Relaxed structures: Pnma Cr3C(010) on I4/mmm Ba4As2O(101)

4 cells of Cr3C(010) on 2 of Ba4As2O(101), with [100] along [010]; the film is strained by +0.6% and −1.0% in the plane and +0.2% along its normal. The learned potential PET-MAD placed the film on the substrate, for up to three pairs of terminations. DFT then relaxed up to 6 Å on each side of the interface, with the rest of the substrate held and the rest of the film rigid, and the same atoms of each slab alone.

The interface (20 As, 40 Ba, 32 C, 96 Cr and 10 O atoms), relaxed in r2SCAN+rVV10:
198
Lattice="5.1361 0 0 0 17.9909 0 0 0 50.4" pbc="T T F"
Ba 2.564 6.995 7.048
Ba 5.132 15.99 7.048
O 5.131 7.694 7.236
O 2.563 16.689 7.236
Ba 2.561 0.966 8.29
Ba 5.129 9.962 8.29
As 2.571 4.229 9.06
As 0.003 13.225 9.06
Ba 0.002 6.248 9.401
Ba 2.571 15.243 9.401
As 2.562 8.772 10.116
As 5.13 17.768 10.116
Ba 0 2.93 11.185
Ba 2.568 11.925 11.185
O 0 5.865 11.978
Ba 2.568 5.865 11.978
Ba 0 14.86 11.978
O 2.568 14.86 11.978
Ba 0 8.759 12.84
Ba 2.568 17.755 12.84
As 2.568 2.888 13.77
As 0 11.883 13.77
Ba 0 5.132 14.439
Ba 2.568 14.127 14.439
As 2.568 7.376 15.107
As 0 16.371 15.107
Ba 0 1.505 16.038
Ba 2.568 10.5 16.038
O 0 4.399 16.9
Ba 2.568 4.399 16.9
Ba 0 13.394 16.9
O 2.568 13.394 16.9
Ba 0 7.293 17.762
Ba 2.568 16.288 17.762
As 2.568 1.422 18.693
As 0 10.417 18.693
Ba 0 3.666 19.361
Ba 2.568 12.661 19.361
As 2.568 5.909 20.03
As 0 14.905 20.03
Ba 0 0.038 20.96
Ba 2.568 9.034 20.96
O 0 2.933 21.822
Ba 2.568 2.933 21.822
Ba 0 11.928 21.822
O 2.568 11.928 21.822
Ba 0 5.827 22.684
Ba 2.568 14.822 22.684
As 0 8.951 23.615
As 2.568 17.946 23.615
Ba 0 2.199 24.283
Ba 2.568 11.195 24.283
As 2.568 4.443 24.952
As 0 13.439 24.952
Ba 2.588 7.595 25.786
Ba 0.017 16.567 25.756
O 2.601 10.651 26.749
Ba 2.524 1.375 26.787
Ba 0.02 10.348 26.785
O 5.092 1.755 26.851
Ba 2.639 13.229 27.425
Ba 0.08 4.207 27.497
As 2.679 16.475 28.179
As 0.22 7.599 28.515
Ba 4.856 0.737 29.449
Ba 2.523 9.925 29.364
Ba 0.171 14.925 29.432
Ba 2.8 5.904 29.481
As 5.023 11.779 29.873
As 2.243 2.656 29.962
Cr 0.509 7.952 31.193
Cr 0.85 3.795 31.631
Cr 3.098 16.461 31.645
Cr 3.497 12.357 31.747
Cr 3.551 3.583 31.797
Cr 0.998 12.815 31.797
Cr 3.27 7.959 31.885
Cr 0.838 17.377 31.902
Cr 5.112 10.482 32.237
Cr 2.326 1.176 32.252
Cr 5.026 6.283 32.373
Cr 2.347 10.06 32.437
Cr 2.497 14.447 32.435
Cr 5.061 15.284 32.433
Cr 0.027 1.895 32.485
Cr 2.458 5.594 32.518
C 3.512 2.233 33.616
Cr 1.714 7.834 33.588
C 3.579 11.164 33.586
Cr 4.261 17.637 33.551
C 0.948 0.605 33.744
Cr 1.784 3.331 33.663
C 3.503 6.806 33.725
Cr 4.331 8.67 33.66
Cr 1.741 12.155 33.73
Cr 4.33 13.023 33.653
C 0.944 14.02 33.712
C 3.506 15.765 33.71
Cr 1.762 16.766 33.683
Cr 4.346 4.105 33.774
C 0.929 5.119 33.756
C 0.95 9.645 33.822
Cr 2.511 1.045 34.889
Cr 5.072 1.855 34.913
Cr 2.505 5.561 34.949
Cr 5.086 6.394 34.922
Cr 5.061 10.87 34.927
Cr 2.514 14.513 34.932
Cr 5.086 15.353 34.898
Cr 2.543 10.027 34.952
Cr 3.263 3.268 35.721
Cr 0.704 4.127 35.727
Cr 3.259 7.777 35.702
Cr 0.695 8.611 35.714
Cr 3.28 12.29 35.724
Cr 0.697 13.13 35.721
Cr 3.287 16.785 35.708
Cr 0.681 17.609 35.697
Cr 4.01 1.043 36.964
Cr 1.472 1.886 36.966
C 4.844 2.869 36.968
C 2.25 4.496 36.966
Cr 4.01 5.541 36.964
Cr 1.472 6.384 36.966
C 4.844 7.367 36.968
C 2.25 8.993 36.966
Cr 4.01 10.039 36.964
Cr 1.472 10.882 36.966
C 4.844 11.864 36.968
C 2.25 13.491 36.966
Cr 4.01 14.536 36.964
Cr 1.472 15.379 36.966
C 4.844 16.362 36.968
C 2.25 17.989 36.966
Cr 3.283 3.273 38.238
Cr 0.683 4.13 38.24
Cr 3.283 7.771 38.238
Cr 0.683 8.627 38.24
Cr 3.283 12.269 38.238
Cr 0.683 13.125 38.24
Cr 3.283 16.767 38.238
Cr 0.683 17.623 38.24
Cr 2.546 0.982 38.981
Cr 5.076 1.837 38.978
Cr 2.546 5.48 38.981
Cr 5.076 6.335 38.978
Cr 2.546 9.977 38.981
Cr 5.076 10.832 38.978
Cr 2.546 14.475 38.981
Cr 5.076 15.33 38.978
C 0.956 0.585 40.239
C 3.518 2.26 40.244
C 0.956 5.083 40.239
C 3.518 6.758 40.244
C 0.956 9.58 40.239
C 3.518 11.256 40.244
C 0.956 14.078 40.239
C 3.518 15.754 40.244
Cr 1.767 3.257 40.273
Cr 4.343 4.075 40.288
Cr 1.767 7.754 40.273
Cr 4.343 8.573 40.288
Cr 1.767 12.252 40.273
Cr 4.343 13.071 40.288
Cr 1.767 16.75 40.273
Cr 4.343 17.568 40.288
Cr 2.524 1.004 41.473
Cr 5.089 1.828 41.476
Cr 2.524 5.502 41.473
Cr 5.089 6.326 41.476
Cr 2.524 10 41.473
Cr 5.089 10.823 41.476
Cr 2.524 14.498 41.473
Cr 5.089 15.321 41.476
Cr 3.24 3.229 42.369
Cr 0.677 4.103 42.366
Cr 3.24 7.727 42.369
Cr 0.677 8.601 42.366
Cr 3.24 12.225 42.369
Cr 0.677 13.099 42.366
Cr 3.24 16.723 42.369
Cr 0.677 17.596 42.366
C 2.301 0.108 43.347
C 4.869 2.728 43.347
C 2.301 4.605 43.347
C 4.869 7.226 43.347
C 2.301 9.103 43.347
C 4.869 11.724 43.347
C 2.301 13.601 43.347
C 4.869 16.221 43.347
Cr 4.095 0.948 43.381
Cr 1.525 1.887 43.382
Cr 4.095 5.446 43.381
Cr 1.525 6.385 43.382
Cr 4.095 9.943 43.381
Cr 1.525 10.882 43.382
Cr 4.095 14.441 43.381
Cr 1.525 15.38 43.382

The strained slab of Pnma Cr3C(010) alone (32 C and 96 Cr atoms), relaxed in r2SCAN+rVV10:
128
Lattice="5.1361 0 0 0 17.9909 0 0 0 25.6" pbc="T T F"
Cr 3.094 3.035 6.954
Cr 0.525 4.365 6.953
Cr 3.094 7.533 6.954
Cr 0.525 8.863 6.953
Cr 3.094 12.031 6.954
Cr 0.525 13.361 6.953
Cr 3.094 16.529 6.954
Cr 0.525 17.859 6.953
Cr 2.529 0.926 7.62
Cr 5.101 1.98 7.621
Cr 2.53 5.424 7.62
Cr 5.101 6.478 7.62
Cr 2.53 9.922 7.62
Cr 5.101 10.975 7.62
Cr 2.53 14.419 7.62
Cr 5.101 15.473 7.62
Cr 1.743 3.276 8.832
Cr 4.309 4.128 8.828
Cr 1.742 7.774 8.832
Cr 4.309 8.626 8.828
Cr 1.742 12.272 8.832
Cr 4.309 13.123 8.828
Cr 1.742 16.769 8.832
Cr 4.309 17.621 8.828
C 0.936 0.642 8.906
C 3.504 2.26 8.905
C 0.936 5.141 8.906
C 3.504 6.758 8.905
C 0.936 9.638 8.906
C 3.504 11.256 8.905
C 0.936 14.136 8.906
C 3.504 15.753 8.905
Cr 2.495 1.033 10.121
Cr 5.065 1.875 10.118
Cr 2.495 5.531 10.121
Cr 5.065 6.372 10.118
Cr 2.495 10.029 10.121
Cr 5.065 10.87 10.118
Cr 2.495 14.527 10.121
Cr 5.065 15.368 10.118
Cr 3.255 3.29 10.896
Cr 0.678 4.119 10.897
Cr 3.255 7.788 10.896
Cr 0.678 8.617 10.897
Cr 3.255 12.286 10.896
Cr 0.678 13.114 10.897
Cr 3.255 16.783 10.896
Cr 0.677 17.612 10.897
C 2.232 -0.002 12.157
Cr 3.992 1.044 12.155
Cr 1.454 1.887 12.157
C 4.825 2.869 12.159
C 2.232 4.496 12.157
Cr 3.992 5.541 12.155
Cr 1.454 6.384 12.157
C 4.825 7.367 12.159
C 2.232 8.994 12.157
Cr 3.992 10.039 12.155
Cr 1.454 10.882 12.157
C 4.825 11.865 12.159
C 2.232 13.492 12.157
Cr 3.992 14.537 12.155
Cr 1.454 15.38 12.157
C 4.825 16.362 12.159
Cr 3.265 3.274 13.429
Cr 0.665 4.13 13.431
Cr 3.265 7.771 13.429
Cr 0.665 8.627 13.431
Cr 3.265 12.269 13.429
Cr 0.665 13.125 13.431
Cr 3.265 16.767 13.429
Cr 0.665 17.623 13.431
Cr 2.527 0.982 14.172
Cr 5.058 1.837 14.169
Cr 2.527 5.48 14.172
Cr 5.058 6.335 14.169
Cr 2.527 9.978 14.172
Cr 5.058 10.832 14.169
Cr 2.527 14.475 14.172
Cr 5.058 15.33 14.169
C 0.938 0.585 15.43
C 3.499 2.261 15.435
C 0.938 5.083 15.43
C 3.499 6.758 15.435
C 0.938 9.581 15.43
C 3.499 11.256 15.435
C 0.938 14.078 15.43
C 3.499 15.754 15.435
Cr 1.748 3.257 15.464
Cr 4.324 4.075 15.479
Cr 1.748 7.755 15.464
Cr 4.324 8.573 15.479
Cr 1.748 12.252 15.464
Cr 4.324 13.071 15.479
Cr 1.748 16.75 15.464
Cr 4.324 17.569 15.479
Cr 2.505 1.005 16.664
Cr 5.071 1.828 16.667
Cr 2.505 5.502 16.664
Cr 5.071 6.326 16.667
Cr 2.505 10 16.664
Cr 5.071 10.824 16.667
Cr 2.505 14.498 16.664
Cr 5.071 15.321 16.667
Cr 3.222 3.23 17.56
Cr 0.658 4.104 17.557
Cr 3.222 7.728 17.56
Cr 0.658 8.601 17.557
Cr 3.222 12.225 17.56
Cr 0.658 13.099 17.557
Cr 3.222 16.723 17.56
Cr 0.658 17.597 17.557
C 2.283 0.108 18.538
C 4.85 2.729 18.538
C 2.283 4.606 18.538
C 4.85 7.226 18.538
C 2.283 9.104 18.538
C 4.85 11.724 18.538
C 2.283 13.601 18.538
C 4.85 16.222 18.538
Cr 4.077 0.948 18.572
Cr 1.506 1.887 18.573
Cr 4.077 5.446 18.572
Cr 1.506 6.385 18.573
Cr 4.077 9.944 18.572
Cr 1.506 10.883 18.573
Cr 4.077 14.441 18.572
Cr 1.506 15.38 18.573

The interface (20 As, 40 Ba, 32 C, 96 Cr and 10 O atoms), relaxed in r2SCAN+rVV10:
198
Lattice="5.1361 0 0 0 17.9909 0 0 0 50.4" pbc="T T F"
Ba 2.559 1.163 6.647
Ba 5.127 10.158 6.647
Ba 5.133 6.144 7.434
Ba 2.565 15.14 7.434
As 2.563 4.04 7.562
As 5.132 13.035 7.562
As 2.559 8.78 8.298
As 5.127 17.775 8.298
Ba 5.13 2.876 9.541
Ba 2.562 11.871 9.541
O 5.132 5.985 10.001
O 2.564 14.981 10.001
Ba 2.564 5.905 10.196
Ba 5.132 14.901 10.196
Ba 5.129 8.682 10.943
Ba 2.561 17.678 10.943
As 2.568 2.888 11.971
As 0 11.883 11.971
Ba 0 5.132 12.64
Ba 2.568 14.127 12.64
As 2.568 7.376 13.308
As 0 16.371 13.308
Ba 0 1.505 14.239
Ba 2.568 10.5 14.239
O 0 4.399 15.101
Ba 2.568 4.399 15.101
Ba 0 13.394 15.101
O 2.568 13.394 15.101
Ba 0 7.293 15.963
Ba 2.568 16.288 15.963
As 2.568 1.422 16.894
As 0 10.417 16.894
Ba 0 3.666 17.562
Ba 2.568 12.661 17.562
As 2.568 5.909 18.231
As 0 14.905 18.231
Ba 0 0.038 19.161
Ba 2.568 9.034 19.161
O 0 2.933 20.023
Ba 2.568 2.933 20.023
Ba 0 11.928 20.023
O 2.568 11.928 20.023
Ba 0 5.827 20.885
Ba 2.568 14.822 20.885
As 0 8.951 21.816
As 2.568 17.946 21.816
Ba 0 2.199 22.485
Ba 2.568 11.195 22.485
As 2.568 4.443 23.153
As 0 13.439 23.153
Ba 2.568 7.568 24.084
Ba 0 16.563 24.084
O 0.051 1.077 24.893
Ba 2.617 1.478 24.855
Ba 5.095 10.504 24.893
O 2.525 10.094 24.954
Ba 5.108 4.61 25.87
Ba 2.583 13.575 25.93
As 2.698 16.623 27.007
As 5.029 7.634 27.117
Ba 0.152 0.798 27.378
Ba 2.455 9.792 27.383
As 2.573 3.269 27.569
As 5.103 12.191 27.703
Ba 2.369 6.016 29.201
Ba 0.161 15.202 29.169
Ba 2.827 0.953 29.733
Ba 4.912 9.853 29.914
O 0.241 17.807 30.073
O 2.256 8.696 30.962
Cr 0.384 17.811 31.82
Cr 0.76 3.697 32.132
Cr 2.883 11.982 32.123
Cr 3.336 3.479 32.156
Cr 3.201 7.533 32.156
Cr 0.797 8.094 32.181
Cr 0.351 13.087 32.185
Cr 2.983 16.575 32.234
Cr 2.313 9.918 32.629
Cr 4.882 6.097 32.706
Cr 2.26 0.929 32.81
Cr 4.876 1.713 32.812
Cr 2.322 5.489 32.776
Cr 5.012 10.787 32.805
Cr 2.434 14.329 32.754
Cr 4.987 15.302 32.81
Cr 1.568 16.617 33.949
Cr 1.581 3.14 34.02
Cr 4.122 8.508 33.964
C 0.814 9.438 34.016
C 3.366 11.046 34.024
Cr 1.621 12.16 34.014
Cr 4.167 12.949 34.018
Cr 4.136 17.448 33.983
C 0.744 0.429 34.066
C 3.333 2.132 34.078
Cr 4.141 3.982 34.056
C 0.778 4.98 34.081
C 3.381 6.636 34.099
Cr 1.556 7.585 34.082
C 0.814 14.017 34.064
C 3.382 15.575 34.086
Cr 2.342 0.878 35.283
Cr 4.901 1.707 35.3
Cr 2.358 5.384 35.297
Cr 4.922 6.215 35.306
Cr 2.344 9.883 35.259
Cr 4.944 10.704 35.257
Cr 2.366 14.38 35.284
Cr 4.935 15.229 35.302
Cr 3.106 3.116 36.078
Cr 0.556 3.969 36.074
Cr 3.128 7.644 36.067
Cr 0.541 8.481 36.065
Cr 3.109 12.127 36.066
Cr 0.543 12.958 36.066
Cr 3.107 16.629 36.06
Cr 0.537 17.46 36.061
Cr 3.883 0.869 37.322
Cr 1.285 1.712 37.32
C 4.662 2.758 37.321
C 2.119 4.385 37.323
Cr 3.883 5.367 37.322
Cr 1.285 6.21 37.32
C 4.662 7.256 37.321
C 2.119 8.882 37.323
Cr 3.883 9.865 37.322
Cr 1.285 10.708 37.32
C 4.662 11.753 37.321
C 2.119 13.38 37.323
Cr 3.883 14.363 37.322
Cr 1.285 15.206 37.32
C 4.662 16.251 37.321
C 2.119 17.878 37.323
Cr 3.095 3.124 38.596
Cr 0.558 3.98 38.594
Cr 3.095 7.622 38.596
Cr 0.558 8.478 38.594
Cr 3.095 12.12 38.596
Cr 0.558 12.976 38.594
Cr 3.095 16.617 38.596
Cr 0.558 17.473 38.594
Cr 2.351 0.919 39.333
Cr 4.957 1.774 39.337
Cr 2.351 5.417 39.333
Cr 4.957 6.272 39.337
Cr 2.351 9.914 39.333
Cr 4.957 10.77 39.337
Cr 2.351 14.412 39.333
Cr 4.957 15.267 39.337
C 0.793 0.495 40.6
C 3.368 2.171 40.594
Cr 1.618 3.178 40.644
Cr 4.178 3.997 40.628
C 0.793 4.993 40.6
C 3.368 6.669 40.594
Cr 1.618 7.676 40.644
Cr 4.178 8.495 40.628
C 0.793 9.491 40.6
C 3.368 11.166 40.594
Cr 1.618 12.174 40.644
Cr 4.178 12.992 40.628
C 0.793 13.989 40.6
C 3.368 15.664 40.594
Cr 1.618 16.672 40.644
Cr 4.178 17.49 40.628
Cr 2.364 0.928 41.832
Cr 4.935 1.751 41.829
Cr 2.364 5.426 41.832
Cr 4.935 6.249 41.829
Cr 2.364 9.924 41.832
Cr 4.935 10.747 41.829
Cr 2.364 14.421 41.832
Cr 4.935 15.245 41.829
Cr 3.088 3.15 42.722
Cr 0.515 4.024 42.725
Cr 3.088 7.648 42.722
Cr 0.515 8.522 42.725
Cr 3.088 12.146 42.722
Cr 0.515 13.02 42.725
Cr 3.088 16.644 42.722
Cr 0.515 17.517 42.725
C 2.144 0.028 43.702
Cr 3.936 0.869 43.737
Cr 1.371 1.808 43.737
C 4.712 2.648 43.703
C 2.144 4.525 43.702
Cr 3.936 5.367 43.737
Cr 1.371 6.305 43.737
C 4.712 7.146 43.703
C 2.144 9.023 43.702
Cr 3.936 9.864 43.737
Cr 1.371 10.803 43.737
C 4.712 11.644 43.703
C 2.144 13.521 43.702
Cr 3.936 14.362 43.737
Cr 1.371 15.301 43.737
C 4.712 16.141 43.703

The interface (20 As, 40 Ba, 32 C, 96 Cr and 10 O atoms), relaxed in r2SCAN+rVV10:
198
Lattice="5.1361 0 0 0 17.9909 0 0 0 50.4" pbc="T T F"
Ba 2.564 6.995 6.852
Ba 5.132 15.99 6.852
O 5.131 7.694 7.04
O 2.563 16.689 7.04
Ba 2.561 0.966 8.094
Ba 5.129 9.962 8.094
As 2.571 4.229 8.864
As 0.003 13.225 8.864
Ba 0.002 6.248 9.205
Ba 2.571 15.243 9.205
As 2.562 8.772 9.92
As 5.13 17.768 9.92
Ba 0 2.93 10.99
Ba 2.568 11.925 10.99
O 0 5.865 11.782
Ba 2.568 5.865 11.782
Ba 0 14.86 11.782
O 2.568 14.86 11.782
Ba 0 8.759 12.644
Ba 2.568 17.755 12.644
As 2.568 2.888 13.575
As 0 11.883 13.575
Ba 0 5.132 14.243
Ba 2.568 14.127 14.243
As 2.568 7.376 14.911
As 0 16.371 14.911
Ba 0 1.505 15.842
Ba 2.568 10.5 15.842
O 0 4.399 16.704
Ba 2.568 4.399 16.704
Ba 0 13.394 16.704
O 2.568 13.394 16.704
Ba 0 7.293 17.566
Ba 2.568 16.288 17.566
As 2.568 1.422 18.497
As 0 10.417 18.497
Ba 0 3.666 19.165
Ba 2.568 12.661 19.165
As 2.568 5.909 19.834
As 0 14.905 19.834
Ba 0 0.038 20.764
Ba 2.568 9.034 20.764
O 0 2.933 21.626
Ba 2.568 2.933 21.626
Ba 0 11.928 21.626
O 2.568 11.928 21.626
Ba 0 5.827 22.488
Ba 2.568 14.822 22.488
As 0 8.951 23.419
As 2.568 17.946 23.419
Ba 0 2.199 24.088
Ba 2.568 11.195 24.088
As 2.568 4.443 24.756
As 0 13.439 24.756
Ba 2.606 7.611 25.558
Ba 0.037 16.602 25.624
Ba 2.553 1.415 26.622
Ba 5.099 10.394 26.623
O 5.124 1.715 26.705
O 2.528 10.742 26.686
Ba 0.064 4.298 27.189
Ba 2.627 13.296 27.165
As 0.283 7.521 27.983
As 2.766 16.532 28.058
Ba 4.971 0.933 29.379
Ba 2.332 9.981 29.437
As 2.34 3.173 29.542
Ba 2.913 6.245 29.477
As 4.815 12.053 29.549
Ba 0.262 15.114 29.651
Cr 0.926 3.014 31.828
Cr 3.347 3.739 31.78
Cr 0.672 11.937 31.809
Cr 3.397 12.803 31.79
C 5.048 4.691 31.963
Cr 0.686 7.481 31.978
C 5.05 9.247 32.032
C 2.45 11.121 32.047
Cr 3.244 17.352 32.012
C 5.035 0.166 32.109
C 2.566 1.983 32.083
C 2.456 6.653 32.095
Cr 3.306 8.376 32.127
C 5.084 13.722 32.125
C 2.481 15.571 32.057
Cr 0.719 16.433 32.211
Cr 1.542 5.224 32.944
Cr 1.517 0.753 33.04
Cr 4.155 1.588 33.039
Cr 4.075 6.005 32.965
Cr 1.486 9.786 33.041
Cr 4.098 10.596 33.01
Cr 1.577 14.172 33.02
Cr 4.046 15.018 33.066
Cr 2.28 3.023 33.894
Cr 4.862 3.798 33.891
Cr 4.837 8.28 33.942
Cr 2.281 12.02 33.906
Cr 4.827 12.776 33.913
Cr 2.233 7.48 33.97
Cr 2.286 16.519 33.972
Cr 4.795 17.323 34.004
Cr 3.044 0.793 35.137
Cr 0.488 1.617 35.145
Cr 3.046 5.218 35.109
Cr 0.457 6.031 35.098
Cr 3.04 9.755 35.105
Cr 0.477 10.589 35.126
Cr 3.054 14.206 35.147
Cr 0.482 15.036 35.093
C 3.83 2.629 35.152
C 1.259 4.205 35.159
C 3.831 7.053 35.198
C 1.267 8.755 35.196
C 3.815 11.591 35.175
C 1.255 13.198 35.166
C 3.846 16.032 35.219
C 1.278 17.774 35.204
Cr 2.283 3.009 36.447
Cr 4.846 3.824 36.441
Cr 2.272 7.492 36.449
Cr 4.845 8.303 36.44
Cr 2.269 11.984 36.45
Cr 4.84 12.812 36.448
Cr 2.278 16.5 36.451
Cr 4.851 17.305 36.454
Cr 1.498 0.74 37.18
Cr 4.104 1.595 37.183
Cr 1.498 5.238 37.18
Cr 4.104 6.093 37.183
Cr 1.498 9.736 37.18
Cr 4.104 10.591 37.183
Cr 1.498 14.233 37.18
Cr 4.104 15.088 37.183
C 5.08 0.333 38.453
C 2.534 1.956 38.453
Cr 0.779 3.01 38.454
Cr 3.313 3.849 38.452
C 5.08 4.83 38.453
C 2.534 6.454 38.453
Cr 0.779 7.508 38.454
Cr 3.313 8.346 38.452
C 5.08 9.328 38.453
C 2.534 10.952 38.453
Cr 0.779 12.005 38.454
Cr 3.313 12.844 38.452
C 5.08 13.826 38.453
C 2.534 15.45 38.453
Cr 0.779 16.503 38.454
Cr 3.313 17.342 38.452
Cr 1.521 0.73 39.691
Cr 4.102 1.615 39.684
Cr 1.521 5.228 39.691
Cr 4.102 6.113 39.684
Cr 1.521 9.726 39.691
Cr 4.102 10.61 39.684
Cr 1.521 14.223 39.691
Cr 4.102 15.108 39.684
Cr 2.259 2.982 40.476
Cr 4.823 3.855 40.478
Cr 2.259 7.479 40.476
Cr 4.823 8.353 40.478
Cr 2.259 11.977 40.476
Cr 4.823 12.85 40.478
Cr 2.259 16.475 40.476
Cr 4.823 17.348 40.478
Cr 3.021 0.737 41.745
Cr 0.455 1.606 41.75
C 3.811 2.64 41.723
C 1.239 4.194 41.721
Cr 3.021 5.235 41.745
Cr 0.455 6.103 41.75
C 3.811 7.138 41.723
C 1.239 8.692 41.721
Cr 3.021 9.733 41.745
Cr 0.455 10.601 41.75
C 3.811 11.635 41.723
C 1.239 13.19 41.721
Cr 3.021 14.23 41.745
Cr 0.455 15.099 41.75
C 3.811 16.133 41.723
C 1.239 17.687 41.721
Cr 2.218 2.881 43.009
Cr 4.772 3.971 43.013
Cr 2.218 7.378 43.009
Cr 4.772 8.469 43.013
Cr 2.218 11.876 43.009
Cr 4.772 12.966 43.013
Cr 2.218 16.374 43.009
Cr 4.772 17.464 43.013
Cr 1.919 0.636 43.58
Cr 4.489 1.684 43.581
Cr 1.919 5.134 43.58
Cr 4.489 6.182 43.581
Cr 1.919 9.632 43.58
Cr 4.489 10.68 43.581
Cr 1.919 14.129 43.58
Cr 4.489 15.178 43.581

The strained slab of Pnma Cr3C(010) alone (32 C and 96 Cr atoms), relaxed in r2SCAN+rVV10:
128
Lattice="5.1361 0 0 0 17.9909 0 0 0 25.6" pbc="T T F"
C 5.074 0.253 7.033
C 2.504 2.123 7.035
Cr 0.726 2.977 6.996
Cr 3.298 3.894 6.993
C 5.074 4.751 7.034
C 2.504 6.62 7.035
Cr 0.726 7.474 6.996
Cr 3.298 8.391 6.993
C 5.074 9.248 7.034
C 2.504 11.118 7.034
Cr 0.727 11.972 6.996
Cr 3.298 12.889 6.993
C 5.074 13.746 7.034
C 2.504 15.616 7.035
Cr 0.727 16.469 6.996
Cr 3.298 17.387 6.993
Cr 1.526 0.783 8.037
Cr 4.092 1.59 8.034
Cr 1.526 5.281 8.038
Cr 4.092 6.088 8.035
Cr 1.526 9.779 8.037
Cr 4.092 10.585 8.034
Cr 1.526 14.277 8.037
Cr 4.092 15.083 8.034
Cr 2.268 3.056 8.915
Cr 4.834 3.821 8.914
Cr 2.268 7.554 8.914
Cr 4.834 8.319 8.914
Cr 2.268 12.052 8.914
Cr 4.834 12.817 8.914
Cr 2.268 16.549 8.914
Cr 4.834 17.315 8.914
Cr 3.049 0.776 10.124
Cr 0.478 1.607 10.116
Cr 3.05 5.273 10.125
Cr 0.478 6.105 10.117
Cr 3.049 9.771 10.124
Cr 0.478 10.603 10.116
Cr 3.049 14.269 10.124
Cr 0.478 15.101 10.116
C 3.832 2.61 10.18
C 1.266 4.271 10.178
C 3.832 7.107 10.18
C 1.266 8.768 10.178
C 3.832 11.605 10.18
C 1.266 13.266 10.178
C 3.832 16.103 10.18
C 1.266 17.764 10.178
Cr 2.276 3.034 11.44
Cr 4.845 3.846 11.436
Cr 2.276 7.532 11.44
Cr 4.845 8.344 11.436
Cr 2.276 12.03 11.44
Cr 4.845 12.841 11.436
Cr 2.276 16.527 11.44
Cr 4.845 17.339 11.436
Cr 1.498 0.772 12.171
Cr 4.104 1.627 12.174
Cr 1.498 5.27 12.171
Cr 4.104 6.125 12.174
Cr 1.498 9.768 12.171
Cr 4.104 10.623 12.174
Cr 1.498 14.266 12.171
Cr 4.104 15.121 12.174
C 5.08 0.365 13.444
C 2.534 1.988 13.444
Cr 0.779 3.042 13.445
Cr 3.313 3.881 13.444
C 5.08 4.863 13.444
C 2.534 6.486 13.444
Cr 0.779 7.54 13.445
Cr 3.313 8.379 13.444
C 5.08 9.36 13.444
C 2.534 10.984 13.444
Cr 0.779 12.038 13.445
Cr 3.313 12.876 13.444
C 5.08 13.858 13.444
C 2.534 15.482 13.444
Cr 0.779 16.535 13.445
Cr 3.313 17.374 13.444
Cr 1.521 0.762 14.682
Cr 4.102 1.647 14.675
Cr 1.521 5.26 14.682
Cr 4.102 6.145 14.675
Cr 1.521 9.758 14.682
Cr 4.102 10.643 14.675
Cr 1.521 14.256 14.682
Cr 4.102 15.14 14.675
Cr 2.259 3.014 15.467
Cr 4.823 3.887 15.469
Cr 2.259 7.512 15.467
Cr 4.823 8.385 15.469
Cr 2.259 12.009 15.467
Cr 4.823 12.883 15.469
Cr 2.259 16.507 15.467
Cr 4.823 17.381 15.469
Cr 3.021 0.769 16.736
Cr 0.455 1.638 16.741
C 3.811 2.672 16.714
C 1.239 4.226 16.713
Cr 3.021 5.267 16.736
Cr 0.455 6.136 16.741
C 3.811 7.17 16.714
C 1.239 8.724 16.713
Cr 3.021 9.765 16.736
Cr 0.455 10.633 16.741
C 3.811 11.668 16.714
C 1.239 13.222 16.713
Cr 3.021 14.263 16.736
Cr 0.455 15.131 16.741
C 3.811 16.165 16.714
C 1.239 17.72 16.713
Cr 2.218 2.913 18
Cr 4.772 4.003 18.004
Cr 2.218 7.411 18
Cr 4.772 8.501 18.004
Cr 2.218 11.909 18
Cr 4.772 12.999 18.004
Cr 2.218 16.406 18
Cr 4.772 17.496 18.004
Cr 1.919 0.668 18.571
Cr 4.489 1.717 18.572
Cr 1.919 5.166 18.571
Cr 4.489 6.214 18.572
Cr 1.919 9.664 18.571
Cr 4.489 10.712 18.572
Cr 1.919 14.162 18.571
Cr 4.489 15.21 18.572
